Relaxed crystal structures

PBr3 (Pnma), relaxed in r2SCAN+rVV10:
{"group": "Pnma", "cell": {"a": 7.857, "b": 9.977, "c": 6.446}, "sites": [["P", "4c", 0.0312, 0.25, 0.0293], ["Br", "4c", 0.0946, 0.25, 0.6894], ["Br", "8d", 0.189, 0.0787, 0.1462]]}

SbBr3 (Pnma), relaxed in r2SCAN+rVV10:
{"group": "Pnma", "cell": {"a": 8.123, "b": 9.77, "c": 6.698}, "sites": [["Sb", "4c", 0.9853, 0.25, 0.023], ["Br", "4c", 0.0672, 0.25, 0.6577], ["Br", "8d", 0.185, 0.0645, 0.1411]]}

SbI3 (Pnma), relaxed in r2SCAN+rVV10:
{"group": "Pnma", "cell": {"a": 8.464, "b": 10.849, "c": 7.253}, "sites": [["Sb", "4c", 0.9892, 0.25, 0.0296], ["I", "4c", 0.0707, 0.25, 0.6597], ["I", "8d", 0.1889, 0.0654, 0.1545]]}

I (Pnma), relaxed in r2SCAN+rVV10:
{"group": "Pnma", "cell": {"a": 9.642, "b": 14.715, "c": 4.644}, "sites": [["I", "4c", 0.3724, 0.25, 0.114], ["I", "4c", 0.1201, 0.25, 0.7283], ["I", "8d", 0.1207, -0.0002, 0.163]]}

SbI3 (Pnma), relaxed in r2SCAN+rVV10:
{"group": "Pnma", "cell": {"a": 12.385, "b": 12.674, "c": 4.286}, "sites": [["Sb", "4c", 0.3624, 0.25, 0.3024], ["I", "4c", 0.1387, 0.25, 0.2875], ["I", "8d", 0.376, 0.0794, 0.7609]]}

BiBr3 (Pnma), relaxed in r2SCAN+rVV10:
{"group": "Pnma", "cell": {"a": 7.737, "b": 9.749, "c": 6.676}, "sites": [["Bi", "4c", 0.9477, 0.25, 1.0261], ["Br", "4c", 0.0525, 0.25, 0.6456], ["Br", "8d", 0.1815, 0.0636, 0.1546]]}

AsI3 (Pnma), relaxed in r2SCAN+rVV10:
{"group": "Pnma", "cell": {"a": 8.25, "b": 10.921, "c": 7.041}, "sites": [["As", "4c", 0.0139, 0.25, 0.032], ["I", "4c", 0.0845, 0.25, 0.6728], ["I", "8d", 0.1903, 0.0724, 0.1589]]}
